Relaxed structures: F-43m NbRuSb(100) on P4/nmm BaHCl(001)

2 cells of NbRuSb(100) on 2 of BaHCl(001), with [001] along [110]; the film is strained by +0.5% and +0.5% in the plane and −0.3% along its normal. The learned potential PET-MAD placed the film on the substrate, for up to three pairs of terminations. DFT then relaxed up to 6 Å on each side of the interface, with the rest of the substrate held and the rest of the film rigid, and the same atoms of each slab alone.

The interface (12 Ba, 12 Cl, 12 H, 16 Nb, 16 Ru and 16 Sb atoms), relaxed in r2SCAN+rVV10:
84
Lattice="4.369 4.369 0 -4.369 4.369 0 0 0 60.48" pbc="T T F"
Cl -2.184 4.371 7.897
Cl 2.185 4.371 7.897
Ba 0.003 2.184 8.934
Ba 0.002 6.553 8.934
H 2.18 2.182 10.429
H -0.001 4.366 10.429
H 2.18 6.551 10.429
H -0.001 8.735 10.429
Ba -2.188 4.371 11.916
Ba 2.181 4.371 11.916
Cl 0 2.185 12.909
Cl 0 6.554 12.909
Cl -2.184 4.369 15.111
Cl 2.185 4.369 15.111
Ba 0 2.185 16.107
Ba 0 6.554 16.107
H 0 0 17.604
H -2.185 2.185 17.604
H 2.185 2.185 17.604
H 0 4.369 17.604
Ba -2.184 4.369 19.101
Ba 2.185 4.369 19.101
Cl 0 2.185 20.096
Cl 0 6.554 20.096
Cl -2.184 4.369 22.299
Cl 2.185 4.369 22.299
Ba 0.001 2.184 23.286
Ba 0.001 6.555 23.286
H -2.183 2.185 24.785
H -4.366 4.369 24.775
H 0.002 4.369 24.794
H -2.183 6.553 24.785
Ba -2.189 4.369 26.268
Ba 2.195 4.369 26.267
Cl 0.004 2.164 27.292
Cl 0.004 6.575 27.292
Ru 0.007 4.37 28.837
Nb 0.008 2.241 30.045
Sb -2.367 4.37 29.958
Sb 2.382 4.37 29.957
Nb 0.008 6.498 30.045
Ru -2.176 2.185 31.555
Ru -2.176 6.554 31.555
Nb -2.182 4.37 33.047
Nb 2.199 4.37 33.047
Sb 0.008 2.183 33.078
Sb 0.008 6.556 33.078
Ru -4.36 4.369 34.59
Ru 0.009 4.369 34.59
Nb 0.009 2.188 36.125
Sb -2.176 4.368 36.124
Sb 2.192 4.368 36.124
Nb 0.009 6.557 36.125
Ru -2.176 2.185 37.657
Ru -2.176 6.554 37.657
Sb 0.008 2.183 39.19
Nb -2.176 4.372 39.192
Nb 2.193 4.372 39.192
Sb 0.008 6.552 39.19
Ru -4.36 4.369 40.724
Ru 0.009 4.369 40.724
Nb 0.009 2.188 42.258
Sb -2.176 4.368 42.257
Sb 2.192 4.368 42.257
Nb 0.009 6.557 42.258
Ru -2.176 2.185 43.79
Ru -2.176 6.554 43.79
Sb 0.008 2.183 45.324
Nb -2.176 4.372 45.325
Nb 2.193 4.372 45.325
Sb 0.008 6.552 45.324
Ru -4.36 4.369 46.857
Ru 0.009 4.369 46.857
Sb 2.201 4.371 48.35
Nb 0.008 2.205 48.402
Sb -2.184 4.371 48.351
Nb 0.008 6.543 48.404
Ru -2.177 2.186 49.897
Ru -2.177 6.557 49.896
Nb -2.336 4.373 51.318
Nb 2.347 4.374 51.314
Sb 0.009 2.426 51.599
Sb 0.008 6.308 51.603
Ru -4.357 4.365 52.618

The strained slab of F-43m NbRuSb(100) alone (16 Nb, 16 Ru and 16 Sb atoms), relaxed in r2SCAN+rVV10:
48
Lattice="4.369 4.369 0 -4.369 4.369 0 0 0 38.4" pbc="T T F"
Ru 0.013 4.373 7.317
Sb -2.413 4.371 8.345
Sb 2.438 4.371 8.346
Nb 0.013 2.332 8.589
Nb 0.012 6.407 8.59
Ru -2.172 2.186 10.034
Ru -2.173 6.555 10.034
Nb -2.179 4.37 11.509
Nb 2.203 4.37 11.509
Sb 0.012 2.181 11.57
Sb 0.012 6.557 11.57
Ru -4.357 4.369 13.068
Ru 0.012 4.369 13.068
Nb 0.012 2.187 14.602
Sb -2.173 4.367 14.601
Sb 2.196 4.367 14.601
Nb 0.012 6.556 14.602
Ru -2.172 2.184 16.134
Ru -2.172 6.553 16.134
Sb 0.011 2.183 17.668
Nb -2.172 4.371 17.669
Nb 2.197 4.371 17.669
Sb 0.011 6.552 17.668
Ru -4.357 4.369 19.201
Ru 0.012 4.369 19.201
Nb 0.012 2.187 20.736
Sb -2.173 4.367 20.734
Sb 2.196 4.367 20.734
Nb 0.012 6.556 20.736
Ru -2.172 2.184 22.268
Ru -2.172 6.553 22.268
Sb 0.011 2.183 23.801
Nb -2.172 4.371 23.803
Nb 2.197 4.371 23.803
Sb 0.011 6.552 23.801
Ru -4.357 4.369 25.335
Ru 0.012 4.369 25.335
Sb -2.181 4.37 26.829
Sb 2.205 4.37 26.827
Nb 0.011 2.204 26.88
Nb 0.012 6.542 26.882
Ru -2.174 2.185 28.374
Ru -2.174 6.556 28.374
Nb -2.333 4.372 29.795
Nb 2.351 4.373 29.792
Sb 0.012 2.426 30.076
Sb 0.011 6.307 30.08
Ru -4.354 4.364 31.095
